Relaxed crystal structures

ReAsO6 (R-3), relaxed in r2SCAN:
{"group": "R-3", "cell": {"a": 4.849, "c": 12.628}, "sites": [["Re", "3a", 0, 0, 0], ["As", "3b", 0, 0, 0.5], ["O", "18f", 0.0589, 0.3392, 0.0841]]}

PaReO6 (R-3), relaxed in r2SCAN:
{"group": "R-3", "cell": {"a": 5.53, "c": 13.961}, "sites": [["Pa", "3a", 0, 0, 0], ["Re", "3b", 0, 0, 0.5], ["O", "18f", 0.0268, 0.4422, 0.2436]]}

VReO6 (R3), relaxed in r2SCAN:
{"group": "R3", "cell": {"a": 5.062, "c": 13.17}, "sites": [["Re", "3a", 0, 0, 0], ["V", "3a", 0, 0, 0.5077], ["O", "9b", 0.0742, 0.3327, 0.0619], ["O", "9b", 0.9194, 0.666, 0.8968]]}

TaReO6 (R3), relaxed in PBEsol:
{"group": "R3", "cell": {"a": 5.402, "c": 13.276}, "sites": [["Re", "3a", 0, 0, 0.012], ["Ta", "3a", 0, 0, 0.5158], ["O", "9b", 0.1423, 0.3259, 0.0823], ["O", "9b", 0.86, 0.6785, 0.9208]]}

TaReO6 (P4), relaxed in r2SCAN:
{"group": "P4", "cell": {"a": 5.276, "c": 3.957}, "sites": [["Ta", "1a", 0, 0, 0], ["Re", "1b", 0.5, 0.5, 0.1282], ["O", "1a", 0, 0, 0.5398], ["O", "1b", 0.5, 0.5, 0.5606], ["O", "4d", 0.2183, 0.696, 0.0546]]}
